Relaxed structures: P63/mmc Ti2AlN(0001) on Fdd2 Ba3P4(010)

12 cells of Ti2AlN(0001) on 2 of Ba3P4(010), with [11-20] along [001]; the film is strained by +3.9% and −4.1% in the plane and +0.2% along its normal. The learned potential PET-MAD placed the film on the substrate, for up to three pairs of terminations. DFT then relaxed up to 6 Å on each side of the interface, with the rest of the substrate held and the rest of the film rigid, and the same atoms of each slab alone.

The interface (24 Al, 30 Ba, 24 N, 40 P and 48 Ti atoms), relaxed in r2SCAN+rVV10:
166
Lattice="6.1838 0 0 0 14.8237 0 0 0 48" pbc="T T F"
Ba 1.754 3.88 6.803
Ba 4.846 11.292 6.803
P 4.825 5.068 6.871
P 1.734 12.479 6.871
P 3.07 1.131 8.146
P 6.162 8.542 8.146
P 6.146 6.246 8.202
P 3.054 13.658 8.202
Ba 3.134 7.273 8.433
Ba 0.042 14.685 8.433
P 1.713 2.287 9.546
P 4.805 9.699 9.546
Ba 4.762 3.569 9.746
Ba 1.67 10.981 9.746
Ba 0.053 7.348 11.299
Ba 3.145 14.76 11.299
P 3.228 5.961 11.404
P 0.136 13.373 11.404
Ba 1.549 3.706 12.81
P 4.6 4.859 12.753
Ba 4.641 11.118 12.81
P 1.508 12.271 12.753
P 4.6 2.552 12.866
P 1.508 9.964 12.866
P 3.222 1.435 14.203
P 0.13 8.847 14.203
Ba 0.053 0.078 14.287
Ba 3.145 7.49 14.287
Ba 4.691 3.784 15.886
Ba 1.599 11.195 15.886
P 1.676 5.141 15.971
P 4.768 12.553 15.971
P 3.054 6.258 17.308
P 6.146 13.67 17.308
Ba 3.095 0 17.364
P 6.146 1.154 17.42
Ba 0.003 7.412 17.364
P 3.054 8.565 17.42
P 4.768 2.271 18.757
Ba 1.599 3.628 18.841
P 1.676 9.683 18.757
Ba 4.691 11.04 18.841
Ba 3.145 7.334 20.441
Ba 0.053 14.746 20.441
P 0.13 5.977 20.525
P 3.222 13.389 20.525
Ba 4.641 3.706 21.918
P 1.508 4.859 21.862
Ba 1.549 11.118 21.918
P 4.6 12.271 21.862
P 1.508 2.552 21.975
P 4.6 9.964 21.975
Ba 0.143 7.471 23.328
Ba 3.128 0.095 23.427
P 0.199 1.446 23.387
P 3.352 8.896 23.51
P 1.422 12.514 24.594
P 4.784 5.133 24.71
Ba 4.545 11.545 24.896
Ba 1.671 3.902 24.958
Ba 3.845 7.475 26.53
Ba 0.271 14.575 26.506
Ba 1.772 10.594 26.877
P 3.375 0.97 27.039
Ba 5.024 3.713 27.267
P 3.397 13.676 27.929
P 1.626 2.016 27.991
P 2.069 5.31 28.105
P 0.531 7.696 28.051
P 4.961 10.466 28.105
Ti 3.445 0.972 29.668
Ti 4.997 13.323 29.847
Ti 0.399 1.042 29.942
Ti 1.933 3.507 29.909
Ti 0.381 5.944 29.909
Ti 1.956 8.404 29.94
Ti 5.057 8.42 29.891
Ti 1.935 13.327 29.923
Ti 3.508 5.921 29.973
Ti 0.392 10.903 29.971
Ti 3.464 10.863 29.977
Ti 5.026 3.481 30.051
N 0.388 14.175 31.039
N 1.939 1.812 31.087
N 5.021 1.802 31.075
N 0.401 4.284 31.112
N 3.489 4.283 31.132
N 1.939 6.753 31.085
N 5.056 6.774 31.093
N 0.392 9.223 31.074
N 3.513 9.233 31.104
N 1.941 11.714 31.126
N 5.022 11.7 31.104
N 3.487 14.174 31.053
Ti 1.952 0.159 32.209
Ti 5.027 0.158 32.203
Ti 3.482 2.601 32.237
Ti 0.391 12.532 32.24
Ti 3.49 12.527 32.249
Ti 0.407 2.63 32.278
Ti 1.943 5.098 32.266
Ti 5.045 5.121 32.28
Ti 0.402 7.574 32.255
Ti 3.504 7.577 32.252
Ti 1.942 10.041 32.261
Ti 5.041 10.041 32.266
Al 0.399 0.915 34.484
Al 3.491 0.915 34.484
Al 1.945 3.386 34.484
Al 5.037 3.386 34.484
Al 0.399 5.857 34.484
Al 3.491 5.857 34.484
Al 1.945 8.327 34.484
Al 5.037 8.327 34.484
Al 0.399 10.798 34.484
Al 3.491 10.798 34.484
Al 1.945 13.268 34.484
Al 5.037 13.268 34.484
Ti 1.942 0.121 36.693
Ti 5.034 0.121 36.693
Ti 0.397 2.592 36.693
Ti 3.488 2.592 36.693
Ti 1.942 5.062 36.693
Ti 5.034 5.062 36.693
Ti 0.397 7.533 36.693
Ti 3.488 7.533 36.693
Ti 1.942 10.004 36.693
Ti 5.034 10.004 36.693
Ti 0.397 12.474 36.693
Ti 3.488 12.474 36.693
N 1.944 1.778 37.859
N 5.036 1.778 37.859
N 0.398 4.249 37.859
N 3.49 4.249 37.859
N 1.944 6.72 37.859
N 5.036 6.72 37.859
N 0.398 9.19 37.859
N 3.49 9.19 37.859
N 1.944 11.661 37.859
N 5.036 11.661 37.859
N 0.398 14.131 37.859
N 3.49 14.131 37.859
Ti 0.399 0.967 39.026
Ti 3.491 0.967 39.026
Ti 1.945 3.437 39.026
Ti 5.037 3.437 39.026
Ti 0.399 5.908 39.026
Ti 3.491 5.908 39.026
Ti 1.945 8.379 39.026
Ti 5.037 8.379 39.026
Ti 0.399 10.849 39.026
Ti 3.491 10.849 39.026
Ti 1.945 13.32 39.026
Ti 5.037 13.32 39.026
Al 1.947 0.187 41.26
Al 5.039 0.187 41.26
Al 0.401 2.658 41.26
Al 3.493 2.658 41.26
Al 1.947 5.128 41.26
Al 5.039 5.128 41.26
Al 0.401 7.599 41.26
Al 3.493 7.599 41.26
Al 1.947 10.069 41.26
Al 5.039 10.069 41.26
Al 0.401 12.54 41.26
Al 3.493 12.54 41.26

The strained slab of P63/mmc Ti2AlN(0001) alone (24 Al, 24 N and 48 Ti atoms), relaxed in r2SCAN+rVV10:
96
Lattice="6.1838 0 0 0 14.8237 0 0 0 25.6" pbc="T T F"
Ti 0.411 1.033 7.145
Ti 3.503 1.033 7.145
Ti 1.957 3.504 7.145
Ti 5.049 3.504 7.145
Ti 0.411 5.975 7.145
Ti 3.503 5.975 7.145
Ti 1.957 8.445 7.145
Ti 5.049 8.445 7.145
Ti 0.411 10.916 7.145
Ti 3.503 10.916 7.145
Ti 1.957 13.386 7.145
Ti 5.049 13.386 7.145
N 1.956 1.845 8.275
N 5.048 1.845 8.275
N 0.41 4.316 8.275
N 3.502 4.316 8.275
N 1.956 6.786 8.275
N 5.048 6.786 8.275
N 0.41 9.257 8.275
N 3.502 9.257 8.275
N 1.956 11.727 8.275
N 5.048 11.727 8.275
N 0.41 14.198 8.275
N 3.502 14.198 8.275
Ti 1.956 0.193 9.435
Ti 5.048 0.193 9.435
Ti 0.41 2.663 9.435
Ti 3.502 2.663 9.435
Ti 1.956 5.134 9.435
Ti 5.048 5.134 9.435
Ti 0.41 7.605 9.435
Ti 3.502 7.605 9.435
Ti 1.956 10.075 9.435
Ti 5.048 10.075 9.435
Ti 0.41 12.546 9.435
Ti 3.502 12.546 9.435
Al 0.41 0.959 11.677
Al 3.502 0.959 11.677
Al 1.956 3.429 11.677
Al 5.048 3.429 11.677
Al 0.41 5.9 11.677
Al 3.502 5.9 11.677
Al 1.956 8.37 11.677
Al 5.048 8.37 11.677
Al 0.41 10.841 11.677
Al 3.502 10.841 11.677
Al 1.956 13.312 11.677
Al 5.048 13.312 11.677
Ti 1.954 0.164 13.887
Ti 5.046 0.164 13.887
Ti 0.408 2.635 13.887
Ti 3.5 2.635 13.887
Ti 1.954 5.106 13.887
Ti 5.046 5.106 13.887
Ti 0.408 7.576 13.887
Ti 3.5 7.576 13.887
Ti 1.954 10.047 13.887
Ti 5.046 10.047 13.887
Ti 0.408 12.517 13.887
Ti 3.5 12.517 13.887
N 1.956 1.821 15.053
N 5.047 1.821 15.053
N 0.41 4.292 15.053
N 3.502 4.292 15.053
N 1.956 6.763 15.053
N 5.047 6.763 15.053
N 0.41 9.233 15.053
N 3.502 9.233 15.053
N 1.956 11.704 15.053
N 5.047 11.704 15.053
N 0.41 14.174 15.053
N 3.502 14.174 15.053
Ti 0.41 1.01 16.22
Ti 3.502 1.01 16.22
Ti 1.956 3.48 16.22
Ti 5.048 3.48 16.22
Ti 0.41 5.951 16.22
Ti 3.502 5.951 16.22
Ti 1.956 8.422 16.22
Ti 5.048 8.422 16.22
Ti 0.41 10.892 16.22
Ti 3.502 10.892 16.22
Ti 1.956 13.363 16.22
Ti 5.048 13.363 16.22
Al 1.958 0.23 18.454
Al 5.05 0.23 18.454
Al 0.412 2.701 18.454
Al 3.504 2.701 18.454
Al 1.958 5.171 18.454
Al 5.05 5.171 18.454
Al 0.412 7.642 18.454
Al 3.504 7.642 18.454
Al 1.958 10.113 18.454
Al 5.05 10.113 18.454
Al 0.412 12.583 18.454
Al 3.504 12.583 18.454
